Relaxed structures: Fm-3m TaN(100) on C2/m In2Si2O7(010)

6 cells of TaN(100) on 2 of In2Si2O7(010), with [03-1] along [101]; the film is strained by +4.6% and +0.9% in the plane and −0.8% along its normal. The learned potential PET-MAD placed the film on the substrate, for up to three pairs of terminations. DFT then relaxed up to 6 Å on each side of the interface, with the rest of the substrate held and the rest of the film rigid, and the same atoms of each slab alone.

The interface (20 In, 36 N, 70 O, 20 Si and 36 Ta atoms), relaxed in r2SCAN+rVV10:
182
Lattice="3.2356 6.4791 0 -6.1727 6.4791 0 0 0 48" pbc="T T F"
O 0.711 1.803 7.361
O -2.183 4.679 7.358
O -0.757 8.283 7.361
O -3.651 11.158 7.358
In -0.737 3.241 7.47
In -2.205 9.721 7.47
O -3.821 6.48 8.462
O 0.883 6.48 8.462
Si -3.026 5.078 8.709
Si 1.678 5.078 8.709
Si -4.616 7.881 8.709
Si 0.088 7.881 8.709
O -1.916 2.439 8.985
O 0.444 4.042 8.985
O -3.385 8.919 8.985
O -1.024 10.521 8.985
O 0.632 1.422 10.064
O -2.104 5.057 10.065
O -0.836 7.901 10.064
O -3.572 11.536 10.065
In -0.736 3.241 10.56
In -2.205 9.72 10.56
In -0.001 0.001 11.475
In -1.469 6.48 11.475
O -1.404 1.713 11.829
O -0.067 4.766 11.831
O -2.873 8.192 11.829
O -1.535 11.245 11.831
O -3.086 3.24 13.158
O 1.618 3.24 13.158
Si -3.831 4.668 13.158
Si 0.873 4.668 13.158
O -2.637 5.768 13.158
O 2.067 5.768 13.158
O -5.004 7.191 13.158
O -0.3 7.191 13.158
Si -3.81 8.29 13.158
Si 0.894 8.29 13.158
O -1.419 1.716 14.505
O -0.05 4.764 14.505
O -2.888 8.195 14.505
O -1.518 11.243 14.505
In 0 0 14.819
In -1.469 6.479 14.819
In -0.734 3.24 15.809
In -2.203 9.719 15.809
O 0.685 1.524 16.123
O -2.153 4.955 16.123
O -0.784 8.003 16.123
O -3.622 11.434 16.123
O -1.903 2.528 17.469
O 0.434 3.951 17.469
Si -3.075 5.051 17.469
Si 1.629 5.051 17.469
O -3.821 6.479 17.469
O 0.883 6.479 17.469
Si -4.566 7.908 17.469
Si 0.138 7.908 17.469
O -3.371 9.007 17.469
O -1.034 10.43 17.469
O 0.685 1.524 18.815
O -2.153 4.955 18.815
O -0.784 8.003 18.815
O -3.622 11.434 18.815
In -0.734 3.24 19.129
In -2.203 9.719 19.129
In 0 0 20.119
In -1.469 6.479 20.119
O -1.419 1.716 20.433
O -0.05 4.764 20.433
O -2.888 8.195 20.433
O -1.518 11.243 20.433
O -3.086 3.24 21.779
O 1.618 3.24 21.779
Si -3.831 4.668 21.779
Si 0.873 4.668 21.779
O -2.637 5.768 21.779
O 2.067 5.768 21.779
O -5.004 7.191 21.779
O -0.3 7.191 21.779
Si -3.81 8.29 21.779
Si 0.894 8.29 21.779
O -1.383 1.689 23.101
O -0.042 4.756 23.112
O -2.895 8.198 23.11
O -1.555 11.27 23.099
In -1.467 6.478 23.442
In 0.001 0.001 23.508
In -0.763 3.206 24.372
In -2.171 9.748 24.364
O -1.948 4.969 24.8
O -0.969 8.002 24.783
O 2.448 5.143 24.975
O -5.384 7.831 24.963
O -0.888 10.634 25.837
O -2.026 2.318 25.861
O 0.331 3.762 26.038
O -3.268 9.203 26.033
Si 1.317 5.048 26.157
Si -2.825 5.081 26.168
O 0.378 6.353 26.208
O -3.334 6.61 26.217
Si -4.263 7.924 26.156
Si -0.107 7.888 26.158
In -0.801 2.672 27.541
O -1.977 4.716 27.542
O -0.972 8.24 27.525
In -2.138 10.346 27.505
O 1.931 4.873 27.671
O -4.892 8.111 27.666
N 0.063 6.357 29.418
N -3.026 6.615 29.409
Ta -1.707 5.017 29.647
Ta 1.591 5.01 29.642
Ta -4.527 7.957 29.638
Ta -1.234 7.99 29.597
N -0.004 0.057 29.723
N 0.121 3.373 29.826
N -3.09 9.642 29.839
N -3.092 3.245 29.854
Ta -4.579 5.036 29.882
Ta 1.555 7.93 29.871
Ta -3.074 6.44 31.71
Ta 0.052 6.535 31.726
N -1.469 4.853 31.841
N 1.576 4.948 31.832
N -4.608 8.03 31.822
N -1.593 8.128 31.818
N -1.358 1.675 31.948
Ta 0.195 3.259 31.906
Ta -3.138 9.729 31.922
Ta -2.955 12.808 31.915
Ta 0.124 9.483 31.955
N -1.38 11.205 31.976
N 0.201 6.452 33.933
N -3.014 6.629 33.926
N -0.035 0.188 34.037
N -3.099 3.44 34.045
Ta -1.291 8.149 34.047
N -0.018 3.325 34.052
Ta 1.771 4.894 34.052
Ta -4.641 5.043 34.12
Ta -1.5 5.065 34.14
Ta -4.558 8.248 34.059
Ta 1.559 8.196 34.1
N -2.826 9.708 34.067
Ta -0.012 3.016 36.156
N -1.56 4.61 36.22
N 1.576 4.61 36.22
Ta -3.098 6.256 36.156
Ta 0.038 6.256 36.156
N -4.646 7.85 36.22
N -1.51 7.85 36.22
N 1.626 7.85 36.22
Ta -3.048 9.495 36.156
Ta 0.088 9.495 36.156
N -1.46 11.089 36.22
Ta -2.999 12.735 36.156
N -0.015 0.081 38.299
N -3.101 3.32 38.299
N 0.035 3.32 38.299
N -3.052 6.56 38.299
N 0.084 6.56 38.299
N -3.002 9.8 38.299
Ta -1.562 1.679 38.427
Ta -4.649 4.919 38.427
Ta -1.513 4.919 38.427
Ta 1.623 4.919 38.427
Ta -4.599 8.158 38.427
Ta -1.463 8.158 38.427
Ta -0.026 3.044 40.371
Ta -3.112 6.283 40.371
Ta 0.024 6.283 40.371
Ta -3.063 9.523 40.371
Ta 0.073 9.523 40.371
Ta -3.013 12.762 40.371
N -1.559 4.686 40.677
N 1.577 4.686 40.677
N -4.645 7.926 40.677
N -1.509 7.926 40.677
N 1.627 7.926 40.677
N -1.459 11.165 40.677

The strained slab of Fm-3m TaN(100) alone (36 N and 36 Ta atoms), relaxed in r2SCAN+rVV10:
72
Lattice="3.2356 6.4791 0 -6.1727 6.4791 0 0 0 25.6" pbc="T T F"
N -3.019 3.488 7.137
N -2.98 9.929 7.106
N 0.079 0.266 7.189
N 0.101 3.517 7.224
N 0.134 6.669 7.334
N -3.037 6.649 7.374
Ta -4.553 8.416 7.538
Ta -1.35 8.456 7.542
Ta -1.467 1.898 7.565
Ta -4.671 5.016 7.56
Ta -1.489 5.063 7.566
Ta 1.799 5.151 7.552
Ta -3.054 3.244 9.443
Ta -3.041 9.758 9.444
Ta 0 0.051 9.473
Ta 0.079 3.171 9.466
Ta -0.029 6.482 9.543
N -1.456 4.751 9.615
N -4.569 4.943 9.613
N 1.589 4.919 9.615
Ta -2.865 6.509 9.554
N -4.501 8.036 9.622
N -1.441 8.219 9.646
N 1.646 8.071 9.652
N -3.02 3.429 11.646
N -2.961 9.938 11.631
N 0.056 0.191 11.67
N 0.087 3.472 11.655
N -2.997 6.732 11.719
N 0.129 6.708 11.7
Ta -1.46 1.855 11.821
Ta -4.546 5.074 11.796
Ta -1.454 5.095 11.769
Ta 1.689 5.104 11.81
Ta -4.552 8.362 11.821
Ta -1.401 8.387 11.848
Ta 0.007 3.079 13.851
N -1.541 4.673 13.915
N 1.595 4.673 13.915
Ta -3.08 6.319 13.851
Ta 0.056 6.319 13.851
N -4.628 7.913 13.915
N -1.492 7.913 13.915
N 1.644 7.913 13.915
Ta -3.03 9.558 13.851
Ta 0.106 9.558 13.851
N -1.442 11.152 13.915
Ta -2.98 12.798 13.851
N 0.003 0.144 15.994
N -3.083 3.384 15.994
N 0.053 3.384 15.994
N -3.033 6.623 15.994
N 0.103 6.623 15.994
N -2.983 9.863 15.994
Ta -1.544 1.742 16.121
Ta -4.63 4.982 16.121
Ta -1.494 4.982 16.121
Ta 1.642 4.982 16.121
Ta -4.581 8.222 16.121
Ta -1.445 8.222 16.121
Ta -0.008 3.107 18.065
Ta -3.094 6.346 18.065
Ta 0.042 6.346 18.065
Ta -3.044 9.586 18.065
Ta 0.092 9.586 18.065
Ta -2.994 12.826 18.065
N -1.54 4.749 18.371
N 1.596 4.749 18.371
N -4.627 7.989 18.371
N -1.491 7.989 18.371
N 1.645 7.989 18.371
N -1.441 11.228 18.371
